Relaxed structures from a DFT study of a regular Ga-O bond near the interface of amorphous Al2O3 on amorphous InGaZnO4

They can include metastable forms and reference structures, such as a clean host or a free molecule. Learned potentials proposed many of the starting structures, and made any amorphous part.

A reaction's end (Al52FGa20HIn20O158Zn20), relaxed in r2SCAN:
272
Lattice="11 0 0 0 11 0 0 0 25.6374" pbc="T T T"
Ga 8.296 3.747 0.319
O 7.601 9.48 0.261
O 0.293 9.912 0.275
In 2.591 3.949 0.498
Zn 6.892 0.245 0.6
Zn 3.613 0.512 0.681
O 5.725 7.184 0.669
Ga 5.716 5.298 1.096
O 8.981 5.332 1.081
In 3.593 7.504 1.101
O 1.401 7.698 1.148
In 9.43 9.076 1.128
O 5.903 3.231 1.188
In 10.961 6.131 1.162
O 3.859 5.381 1.339
O 3.114 2.202 1.604
O 9.079 2.657 1.608
O 3.378 9.751 1.557
Zn 10.984 2.878 1.655
O 0.441 0.963 1.764
Zn 1.51 9.622 1.852
O 5.679 0.304 2.16
O 0.93 4.461 2.197
Ga 5.845 2.072 2.564
O 9.725 7.506 2.599
O 8.892 10.498 2.634
O 6.435 5.557 2.885
Zn 8.495 5.77 2.95
O 4.376 7.705 3.117
Ga 10.467 0.282 3.155
Ga 2.92 1.995 3.395
In 4.444 9.885 3.393
Zn 8.86 2.803 3.523
O 0.506 9.699 3.548
O 7.178 1.942 3.836
O 1.161 6.695 3.791
O 4.654 2.656 3.89
Zn 5.04 4.673 4.001
Ga 1.388 4.827 3.972
Ga 10.85 7.956 4.021
O 3.039 0.314 4.068
O 9.304 4.507 4.247
In 6.144 7.342 4.277
O 1.707 2.933 4.352
Zn 2.991 7.098 4.366
O 6.212 9.424 4.381
In 7.653 10.915 4.41
O 10.089 1.456 4.492
O 3.242 5.139 4.581
Zn 1.783 10.195 4.999
O 8.008 6.91 5.067
O 3.103 8.819 5.208
Ga 5.748 2.339 5.52
O 6.202 4.151 5.534
Zn 0.118 2.762 5.618
O 0.815 4.737 5.848
O 8.959 10.104 5.828
O 10.787 8.07 5.859
In 8.263 4.944 5.964
O 6.705 0.902 6.096
O 5.148 6.762 6.081
In 2.797 3.902 6.318
O 4.159 2.211 6.587
Zn 0.28 6.328 6.699
In 8.723 8.19 6.715
O 1.008 10.621 6.734
In 4.104 8.279 6.966
In 9.976 0.424 7.084
Zn 2.777 0.804 7.133
O 9.725 2.561 7.094
O 1.5 2.421 7.173
Zn 5.639 5.311 7.362
O 9.427 6.197 7.386
O 4.247 10.345 7.421
O 1.847 7.411 7.515
Ga 0.791 8.945 7.54
O 7.417 4.374 7.803
O 6.972 8.739 7.794
In 6.428 10.803 7.82
O 3.971 4.43 7.975
O 10.166 8.877 8.45
O 8.418 0.343 8.507
In 8.064 2.514 8.569
Ga 4.377 2.664 8.559
O 6.037 1.86 8.715
In 0.225 3.123 8.728
Zn 8.491 5.489 9.022
O 3.321 1.071 9.133
O 4.227 8.252 9.097
O 10.893 1.067 9.225
O 5.915 6.062 9.248
O 1.94 9.587 9.182
Ga 3.901 10.133 9.332
Zn 2.274 7.313 9.402
O 9.445 3.842 9.652
In 6.345 8.104 9.697
O 5.701 10.353 9.942
Zn 1.599 0.697 9.991
O 1.62 3.981 9.991
H 1.449 9.561 10.05
Ga 9.93 7.957 10.076
O 8.292 7.025 10.203
Ga 4.706 5.262 10.345
O 4.466 3.412 10.385
O 0.453 6.994 10.375
In 9.489 0.191 10.533
Zn 6.07 1.306 10.613
O 7.981 1.709 10.692
O 3.182 6.353 10.753
Ga 2.804 3.122 11.211
F 0.686 10.271 11.191
O 9.318 9.276 11.283
O 2.137 1.507 11.639
In 1.127 5.404 11.624
In 9.141 3.068 11.716
O 3.405 9.373 11.721
Ga 4.193 7.505 11.936
O 5.399 5.915 12.013
Zn 7.484 6.366 11.999
O 5.901 8.43 12.005
O 5.178 1.209 12.278
O 10.956 3.706 12.28
Zn 5.057 10.3 12.334
O 10.057 1.067 12.517
O 8.068 4.643 12.465
O 2.753 4.301 12.588
Ga 0.887 1.227 12.928
Ga 9.739 8.919 13.06
Ga 2.243 9.173 13.213
O 8.28 7.712 13.322
Zn 4.331 4.889 13.432
O 0.5 8.311 13.375
O 3.2 7.408 13.454
O 0.48 5.661 13.638
Ga 5.921 2.02 13.702
O 7.779 2.206 13.778
Ga 6.671 8.444 13.817
O 1.524 10.783 13.865
O 5.837 3.825 14.02
Al 0.036 4.015 14.086
Al 7.698 4.088 14.095
O 6.259 10.207 14.075
O 0.784 2.398 14.325
O 9.485 10 14.528
Al 0.615 7.038 14.627
In 9.316 1.121 14.763
O 9.392 3.832 14.854
O 7.412 5.599 15.073
O 3.088 9.266 15.056
O 5.693 7.632 15.243
O 4.092 5.728 15.31
Al 3.602 7.549 15.285
O 5.32 1.465 15.399
O 10.187 7.299 15.607
Al 1.926 10.467 15.602
O 1.947 6.802 15.709
Al 6.19 10.947 15.682
O 3.041 3.41 15.776
Al 5.777 5.745 15.855
Al 1.366 2.523 16.049
O 0.658 4.274 15.986
Al 2.425 5.069 16.045
Al 8.629 6.532 16.022
Al 9.794 9.04 16.016
O 7.84 0.331 16.223
O 2.221 1.017 16.293
O 8.152 8.292 16.327
O 0.436 9.719 16.348
Al 4.57 2.79 16.398
O 10.489 1.901 16.502
Al 9.765 3.599 16.673
O 5.698 4.147 16.787
O 5.514 9.777 16.803
Al 6.494 8.25 16.948
O 8.035 2.854 17.238
O 8.912 5.194 17.187
O 3.928 7.69 17.276
O 6.619 6.426 17.39
Al 7.248 4.38 17.62
O 2.709 10.194 17.694
Al 7.886 1.189 17.772
O 2.487 5.233 17.82
Al 4.162 9.333 17.842
O 4.267 1.974 17.92
O 1.516 2.616 18.037
Al 2.612 1.083 18.131
Al 0.96 9.62 18.062
Al 2.707 6.897 18.318
O 10.302 3.555 18.489
O 1.354 7.981 18.538
O 6.467 0.569 18.632
Al 10.866 1.824 18.633
O 10.176 9.136 18.569
Al 1.146 4.33 18.653
O 6.742 8.537 18.721
O 0.85 0.24 18.824
O 9.299 0.86 18.773
O 0.116 5.78 18.901
Al 9.448 5.086 19.217
Al 7.198 6.824 19.162
O 7.463 4.782 19.333
O 8.937 6.872 19.339
Al 10.688 7.478 19.277
Al 5.103 1.554 19.459
O 4.537 9.372 19.628
Al 9.469 10.342 19.663
Al 6.367 10.007 19.788
O 3.315 0.926 19.879
O 3.442 6.763 19.929
O 1.882 4.26 20.343
O 0.442 1.952 20.441
O 5.99 2.835 20.439
O 5.94 6.423 20.358
O 7.979 10.205 20.509
Al 0.966 0.231 20.716
Al 4.828 7.793 20.741
Al 6.153 4.655 20.79
O 2.058 9.782 20.85
O 5.552 0.391 20.866
O 9.77 4.738 20.945
Al 3.741 10.512 20.929
O 0.106 7.511 21.006
Al 2.945 5.502 21.054
O 10.433 10.409 21.094
Al 1.302 3.017 21.483
O 6.183 8.813 21.462
O 4.375 4.604 21.628
Al 6.601 1.69 21.809
Al 0.05 5.813 21.815
Al 1.662 8.198 21.782
O 3.604 8.239 22.019
Al 7.591 9.63 22.132
O 8.276 2.356 22.247
O 1.817 6.295 22.156
O 7.198 4.88 22.299
Al 8.88 4.21 22.394
O 1.005 0.503 22.534
O 2.7 2.482 22.512
O 0.431 3.987 22.642
O 3.858 10.94 22.739
Al 4.149 3.406 22.917
Al 10.611 10.266 22.881
O 6.98 0.118 22.991
O 9.058 9.094 22.993
O 5.628 2.456 23.107
O 9.79 5.966 23.099
Al 2.476 0.873 23.318
O 0.768 8.881 23.291
O 5.033 6.441 23.615
Al 4.147 7.907 23.646
Al 6.59 5.771 23.716
Al 5.343 10.822 23.704
Al 9.284 7.486 23.781
Al 8.723 1.737 23.869
O 10.01 0.537 24.198
O 9.321 3.551 24.209
O 7.586 7.18 24.205
Al 0.11 3.928 24.34
O 5.369 9.129 24.262
O 4.078 3.51 24.686
O 2.83 8.034 24.776
O 2.168 0.53 24.978
Al 5.729 2.671 25.005
Al 1.052 8.401 25.03
O 6.705 4.61 25.094
O 5.188 0.841 25.151
O 7.509 1.954 25.165
O 1.011 5.141 25.221
Al 6.573 8.233 25.221
O 10.269 7.678 25.254
O 0.587 2.571 25.358
Al 0.467 0.739 25.528

A reaction's end (Al52FGa20HIn20O158Zn20), relaxed in r2SCAN:
272
Lattice="11 0 0 0 11 0 0 0 25.6374" pbc="T T T"
Ga 8.301 3.74 0.332
O 7.596 9.483 0.251
O 0.289 9.919 0.262
In 2.586 3.955 0.515
Zn 6.915 0.243 0.665
Zn 3.573 0.537 0.698
O 5.721 7.186 0.654
Ga 5.713 5.304 1.089
O 8.988 5.319 1.086
In 3.6 7.522 1.093
O 1.409 7.717 1.132
In 9.431 9.091 1.096
O 5.883 3.23 1.188
In 10.968 6.139 1.16
O 3.859 5.394 1.33
O 3.107 2.204 1.645
O 9.09 2.653 1.627
O 3.373 9.797 1.599
Zn 10.994 2.888 1.664
O 0.423 0.967 1.771
Zn 1.499 9.638 1.846
O 0.949 4.469 2.178
O 5.795 0.286 2.305
O 9.694 7.514 2.544
Ga 5.839 2.098 2.578
O 8.858 10.549 2.57
O 6.44 5.56 2.867
Zn 8.491 5.777 2.955
O 4.38 7.712 3.094
Ga 10.432 0.291 3.156
Ga 2.898 2.018 3.444
Zn 8.896 2.83 3.545
O 0.463 9.706 3.511
In 4.363 9.894 3.475
O 1.142 6.713 3.695
O 7.195 2.037 3.829
O 4.647 2.679 3.896
Zn 5.046 4.694 3.989
Ga 1.387 4.867 3.966
Ga 10.803 7.947 3.969
O 2.972 0.353 4.168
O 1.669 2.996 4.344
O 9.382 4.527 4.252
Zn 2.96 7.113 4.283
In 6.13 7.339 4.288
In 7.515 10.927 4.268
O 6.126 9.411 4.454
O 10.129 1.44 4.553
O 3.256 5.177 4.566
O 8.006 6.904 5.035
Zn 1.671 10.153 5.027
O 3.051 8.828 5.137
Ga 5.775 2.412 5.513
O 6.233 4.219 5.525
Zn 0.149 2.907 5.636
O 8.851 10.109 5.685
O 10.734 8.102 5.763
O 0.879 4.89 5.875
O 6.715 0.948 6.029
In 8.335 4.976 5.973
O 5.132 6.796 6.096
In 2.825 4.051 6.375
O 4.18 2.337 6.567
Zn 0.347 6.513 6.73
In 8.775 8.229 6.667
O 0.962 10.727 6.745
In 9.892 0.526 6.775
In 4.01 8.297 6.918
Zn 2.776 0.928 7.028
O 9.751 2.659 7.052
O 1.529 2.54 7.155
O 4.326 10.405 7.246
Zn 5.696 5.362 7.349
O 9.467 6.256 7.391
O 1.84 7.624 7.582
In 6.52 10.826 7.737
O 7.455 4.411 7.797
O 7.078 8.787 7.822
Ga 0.909 9.238 7.879
O 4.031 4.506 8.045
O 8.501 0.412 8.377
Ga 4.414 2.691 8.536
O 10.204 8.937 8.511
In 8.113 2.542 8.551
O 6.081 1.879 8.67
In 0.262 3.12 8.752
O 3.336 1.156 9.029
Zn 8.543 5.518 9.012
O 4.266 8.329 9.026
Ga 3.962 10.26 9.094
O 10.947 1.126 9.304
O 5.947 6.088 9.257
O 2.096 9.753 9.285
Zn 2.289 7.551 9.518
O 9.469 3.86 9.654
In 6.335 8.123 9.656
O 5.669 10.399 9.945
Zn 1.631 0.57 10.012
O 1.664 4.003 9.99
Ga 9.944 7.97 10.091
O 8.307 7.03 10.218
Ga 4.684 5.246 10.257
O 4.496 3.393 10.387
O 0.481 7.035 10.425
In 9.555 0.183 10.505
Zn 6.084 1.371 10.582
O 8.015 1.672 10.654
O 3.218 6.401 10.729
Ga 2.813 3.09 11.195
H 2.59 9.709 11.168
O 9.304 9.288 11.286
F 0.634 10.383 11.415
O 2.175 1.469 11.641
In 1.124 5.391 11.607
In 9.158 3.034 11.704
O 3.232 9.427 11.846
O 5.428 5.828 12.006
Zn 7.514 6.309 11.974
Ga 4.239 7.319 12.021
O 5.766 8.441 12.024
O 10.967 3.699 12.25
Zn 5.121 10.312 12.207
O 5.192 1.207 12.256
O 2.771 4.309 12.549
O 8.068 4.589 12.469
O 10.032 1.095 12.581
Ga 0.895 1.14 12.917
Ga 9.713 8.905 13.053
O 8.226 7.708 13.279
Zn 4.338 4.78 13.448
O 0.453 8.252 13.442
Ga 2.166 9.104 13.398
O 3.213 7.419 13.492
O 0.501 5.613 13.649
Ga 5.915 1.973 13.72
O 7.758 2.168 13.801
Ga 6.635 8.432 13.824
O 1.494 10.751 13.969
O 5.839 3.781 14.059
Al 0.051 3.961 14.058
Al 7.707 4.043 14.104
O 6.244 10.195 14.072
O 0.847 2.378 14.296
O 9.47 9.966 14.526
Al 0.568 6.959 14.678
In 9.316 1.094 14.754
O 9.408 3.78 14.843
O 7.416 5.563 15.075
O 3.054 9.216 15.143
O 4.092 5.692 15.322
Al 3.606 7.503 15.336
O 5.679 7.604 15.252
O 5.308 1.429 15.417
O 1.937 6.761 15.724
O 10.15 7.248 15.651
Al 1.917 10.442 15.703
Al 6.186 10.915 15.689
O 3.049 3.382 15.786
Al 5.782 5.698 15.856
Al 1.369 2.491 16.037
O 0.657 4.238 16
Al 9.775 9.01 16.007
Al 2.421 5.031 16.062
Al 8.581 6.504 16.082
O 7.838 0.286 16.229
O 2.24 1.006 16.332
O 8.132 8.286 16.331
Al 4.569 2.756 16.419
O 0.4 9.691 16.397
O 10.505 1.866 16.487
Al 9.783 3.564 16.666
O 5.699 4.116 16.81
O 5.494 9.751 16.81
Al 6.479 8.232 16.959
O 8.041 2.801 17.233
O 8.905 5.139 17.199
O 3.93 7.652 17.302
O 6.649 6.407 17.376
Al 7.256 4.314 17.635
O 2.682 10.157 17.701
Al 7.886 1.142 17.776
O 2.487 5.202 17.836
O 4.266 1.952 17.948
Al 4.145 9.306 17.856
O 1.513 2.592 18.06
Al 0.933 9.585 18.109
Al 2.606 1.069 18.163
Al 2.702 6.862 18.342
O 10.295 3.519 18.494
O 6.464 0.536 18.646
Al 10.865 1.797 18.648
O 1.349 7.943 18.559
O 10.175 9.103 18.635
Al 1.145 4.299 18.668
O 6.734 8.507 18.73
O 0.848 0.219 18.847
O 9.3 0.827 18.78
O 0.11 5.745 18.913
Al 9.444 5.045 19.224
Al 7.193 6.792 19.164
O 7.454 4.741 19.341
O 8.93 6.831 19.335
Al 10.68 7.44 19.299
Al 5.101 1.519 19.481
O 4.528 9.345 19.636
Al 9.46 10.324 19.694
Al 6.361 9.976 19.802
O 3.312 0.891 19.902
O 3.441 6.736 19.949
O 1.88 4.242 20.359
O 5.934 6.39 20.355
O 0.436 1.935 20.458
O 5.983 2.803 20.462
O 7.968 10.19 20.531
Al 0.96 0.217 20.736
Al 4.829 7.766 20.747
Al 6.146 4.625 20.799
O 5.547 0.356 20.884
O 2.042 9.761 20.859
O 9.764 4.709 20.956
O 0.095 7.479 21.025
Al 3.736 10.472 20.958
Al 2.945 5.478 21.076
O 10.423 10.407 21.121
Al 1.299 3 21.497
O 6.186 8.779 21.466
O 4.375 4.577 21.644
Al 6.594 1.659 21.828
Al 0.051 5.783 21.831
Al 1.652 8.179 21.791
O 3.605 8.251 22.015
O 1.821 6.285 22.172
Al 7.578 9.613 22.153
O 8.264 2.34 22.262
O 7.187 4.861 22.308
Al 8.868 4.193 22.405
O 2.696 2.466 22.521
O 1.003 0.49 22.551
O 0.437 3.982 22.652
O 3.857 10.931 22.769
Al 4.146 3.381 22.934
Al 10.603 10.258 22.9
O 6.974 0.104 23.011
O 9.053 9.083 23.007
O 5.614 2.411 23.133
O 9.783 5.943 23.108
Al 2.471 0.864 23.331
O 0.764 8.871 23.292
O 5.029 6.442 23.597
Al 4.155 7.915 23.641
Al 6.583 5.765 23.719
Al 5.342 10.832 23.745
Al 9.285 7.47 23.782
Al 8.714 1.73 23.885
O 10.002 0.534 24.21
O 9.318 3.539 24.215
O 7.585 7.171 24.203
Al 0.104 3.934 24.348
O 5.376 9.128 24.261
O 4.07 3.491 24.701
O 2.842 8.059 24.774
O 2.156 0.538 24.991
Al 5.724 2.659 25.029
Al 1.057 8.403 25.027
O 6.701 4.606 25.099
O 5.194 0.823 25.22
O 7.508 1.951 25.188
O 1.013 5.151 25.214
O 10.275 7.674 25.245
Al 6.578 8.232 25.217
O 0.585 2.577 25.365
Al 0.453 0.748 25.535

A reaction's end (Al52FGa20HIn20O158Zn20), relaxed in r2SCAN:
272
Lattice="11 0 0 0 11 0 0 0 25.6374" pbc="T T T"
Ga 8.301 3.716 0.33
O 7.595 9.449 0.263
O 0.287 9.903 0.265
In 2.573 3.919 0.503
Zn 6.911 0.21 0.652
Zn 3.542 0.51 0.669
O 5.715 7.17 0.685
Ga 5.698 5.265 1.059
O 8.981 5.301 1.081
In 10.959 6.12 1.113
In 3.569 7.479 1.107
O 1.397 7.7 1.122
In 9.44 9.066 1.099
O 5.854 3.162 1.175
O 3.849 5.355 1.318
O 3.091 2.167 1.632
O 9.089 2.632 1.618
O 3.372 9.775 1.571
Zn 10.995 2.87 1.688
O 0.398 0.943 1.78
Zn 1.499 9.618 1.852
O 0.935 4.478 2.17
O 5.845 0.192 2.359
O 9.761 7.479 2.522
Ga 5.832 2.035 2.568
O 8.868 10.485 2.608
O 6.436 5.474 2.822
Zn 8.545 5.744 2.963
O 4.339 7.7 3.104
Ga 10.443 0.243 3.189
Ga 2.878 1.98 3.434
Zn 8.885 2.782 3.538
O 0.513 9.687 3.543
In 4.337 9.861 3.454
O 1.261 6.742 3.741
O 7.192 1.989 3.803
O 4.639 2.612 3.886
Ga 1.427 4.88 3.94
Zn 5.037 4.626 3.967
Ga 10.867 7.916 3.953
O 2.953 0.307 4.132
In 6.155 7.26 4.1
O 1.669 2.989 4.313
O 9.364 4.466 4.274
In 7.468 10.887 4.266
Zn 3.044 7.102 4.523
O 10.134 1.419 4.562
O 3.278 5.145 4.579
O 6.037 9.346 4.624
O 8.028 6.878 4.875
Zn 1.733 10.098 5.094
O 3.174 8.842 5.28
Ga 5.752 2.374 5.519
O 6.223 4.17 5.49
Zn 0.111 2.929 5.602
O 10.691 8.05 5.739
O 8.835 10.104 5.659
O 0.846 4.853 5.827
In 8.232 4.961 5.931
O 6.756 0.956 6.035
O 5.231 6.747 5.971
In 2.795 4.02 6.362
O 4.172 2.333 6.573
In 8.723 8.218 6.568
In 4.823 8.644 6.633
In 9.9 0.51 6.749
Zn 0.21 6.413 6.715
O 0.916 10.66 6.758
Zn 2.738 0.929 7.116
O 1.504 2.506 7.129
O 9.761 2.635 7.074
O 9.313 6.269 7.337
O 4.423 10.601 7.26
Zn 5.631 5.393 7.37
O 1.515 7.421 7.722
O 6.938 8.8 7.665
O 7.39 4.409 7.792
In 6.574 10.946 7.825
Ga 0.863 9.138 7.881
O 3.986 4.512 8.013
O 8.554 0.429 8.403
Ga 4.428 2.711 8.524
O 10.119 8.935 8.524
In 8.142 2.581 8.554
O 6.111 1.929 8.696
In 0.284 3.057 8.769
O 4.384 8.363 8.763
Zn 8.465 5.533 8.991
O 3.346 1.186 9.092
Ga 3.961 10.252 9.076
Zn 2.697 7.471 9.167
O 2.14 9.693 9.153
O 5.888 6.113 9.276
O 0.023 1.106 9.396
O 9.491 3.916 9.635
In 6.328 8.166 9.662
O 5.714 10.392 9.882
O 1.689 3.967 9.987
Zn 1.659 0.328 10.126
Ga 9.767 8.086 10.105
O 8.217 7.065 10.181
O 4.536 3.416 10.363
Ga 4.679 5.274 10.355
In 9.568 0.232 10.55
Zn 6.1 1.365 10.596
O 8.028 1.723 10.656
O 3.165 6.458 10.693
O 0.203 7.133 10.884
Ga 2.874 2.984 11.134
O 9.121 9.36 11.325
F 0.509 10.209 11.354
O 2.151 1.418 11.647
In 1.245 5.307 11.614
In 9.145 3.108 11.693
H 0.427 7.666 11.689
O 3.4 9.366 11.815
O 5.349 5.931 12.033
Zn 7.417 6.371 11.988
Ga 4.163 7.527 11.986
O 5.882 8.442 11.983
O 5.196 1.231 12.252
O 10.946 3.745 12.272
Zn 5.038 10.326 12.296
O 8.03 4.651 12.448
O 2.857 4.221 12.482
O 10.042 1.128 12.602
Ga 0.89 1.226 12.95
Ga 9.666 8.948 13.066
O 8.244 7.7 13.326
O 0.458 8.281 13.319
Ga 2.228 9.198 13.252
Zn 4.317 4.878 13.454
O 3.139 7.367 13.483
Ga 5.902 2.027 13.707
O 0.665 5.616 13.659
O 7.755 2.22 13.797
Ga 6.635 8.45 13.802
O 1.472 10.773 13.922
O 5.824 3.83 14.034
Al 0.052 4.019 14.078
Al 7.688 4.09 14.087
O 6.238 10.212 14.067
O 0.875 2.454 14.302
Al 0.641 7.025 14.612
O 9.471 9.986 14.552
In 9.285 1.111 14.753
O 9.402 3.873 14.829
O 7.395 5.588 15.078
O 3.078 9.259 15.068
O 5.679 7.626 15.24
O 4.071 5.723 15.326
Al 3.584 7.539 15.306
O 5.29 1.458 15.397
O 10.182 7.275 15.553
Al 1.921 10.454 15.646
Al 6.166 10.941 15.678
O 3.03 3.416 15.798
O 1.927 6.819 15.762
Al 5.761 5.732 15.861
Al 1.364 2.521 16.047
O 0.637 4.27 16.031
Al 8.632 6.509 15.999
Al 9.794 9.009 16.019
Al 2.402 5.071 16.063
O 7.814 0.323 16.217
O 2.217 1.015 16.306
O 8.161 8.259 16.344
O 10.481 1.896 16.449
Al 4.555 2.783 16.408
O 0.429 9.683 16.365
Al 9.776 3.602 16.655
O 5.687 4.134 16.794
O 5.507 9.765 16.805
Al 6.493 8.236 16.948
O 8.035 2.844 17.219
O 8.905 5.188 17.184
O 3.922 7.68 17.287
O 6.595 6.415 17.397
Al 7.245 4.366 17.611
O 2.696 10.176 17.686
Al 7.876 1.182 17.763
O 2.481 5.221 17.838
Al 4.156 9.323 17.846
O 4.257 1.963 17.931
O 1.499 2.599 18.047
Al 2.601 1.074 18.14
Al 0.947 9.596 18.079
Al 2.699 6.886 18.327
O 10.286 3.535 18.484
O 6.462 0.562 18.639
Al 10.857 1.813 18.648
O 1.347 7.966 18.569
O 10.164 9.115 18.582
Al 1.132 4.318 18.651
O 6.739 8.526 18.722
O 0.843 0.223 18.828
O 9.294 0.843 18.758
O 0.099 5.764 18.903
Al 9.433 5.065 19.217
Al 7.186 6.808 19.16
O 7.452 4.757 19.329
Al 10.672 7.458 19.292
O 8.922 6.851 19.354
Al 5.095 1.538 19.466
O 4.528 9.358 19.63
Al 9.455 10.33 19.663
Al 6.361 9.992 19.79
O 3.305 0.907 19.887
O 3.439 6.743 19.936
O 1.869 4.244 20.345
O 0.427 1.932 20.445
O 5.935 6.401 20.363
O 5.979 2.813 20.457
O 7.968 10.206 20.518
Al 0.959 0.211 20.716
Al 4.823 7.774 20.738
Al 6.147 4.633 20.791
O 5.539 0.368 20.872
O 9.76 4.71 20.943
O 2.055 9.766 20.857
Al 3.739 10.495 20.941
O 0.093 7.489 21.02
Al 2.94 5.479 21.058
O 10.425 10.389 21.092
Al 1.291 2.998 21.481
O 6.18 8.792 21.457
O 4.369 4.58 21.64
Al 6.588 1.66 21.818
Al 0.043 5.786 21.817
Al 1.657 8.177 21.783
O 3.603 8.22 22.021
Al 7.579 9.614 22.136
O 1.811 6.274 22.158
O 8.261 2.331 22.254
O 7.187 4.849 22.305
Al 8.874 4.186 22.396
O 0.99 0.49 22.529
O 2.689 2.461 22.506
O 0.413 3.96 22.641
O 3.854 10.925 22.761
Al 4.141 3.376 22.924
Al 10.603 10.249 22.878
O 6.969 0.095 23.004
O 9.049 9.073 22.99
O 5.607 2.399 23.129
O 9.775 5.935 23.095
Al 2.459 0.856 23.312
O 0.77 8.874 23.284
O 5.027 6.414 23.635
Al 4.149 7.886 23.647
Al 6.585 5.741 23.722
Al 5.338 10.803 23.735
Al 9.274 7.461 23.768
Al 8.706 1.711 23.875
O 9.998 0.518 24.2
O 9.31 3.523 24.214
O 7.581 7.149 24.209
Al 0.1 3.903 24.34
O 5.374 9.102 24.258
O 4.059 3.46 24.693
O 2.836 8.036 24.774
O 2.134 0.522 24.969
Al 5.712 2.62 25.023
Al 1.056 8.398 25.017
O 6.694 4.578 25.105
O 5.192 0.783 25.224
O 7.502 1.92 25.181
O 1.016 5.125 25.189
O 10.274 7.665 25.224
Al 6.566 8.203 25.224
O 0.577 2.56 25.376
Al 0.436 0.731 25.539
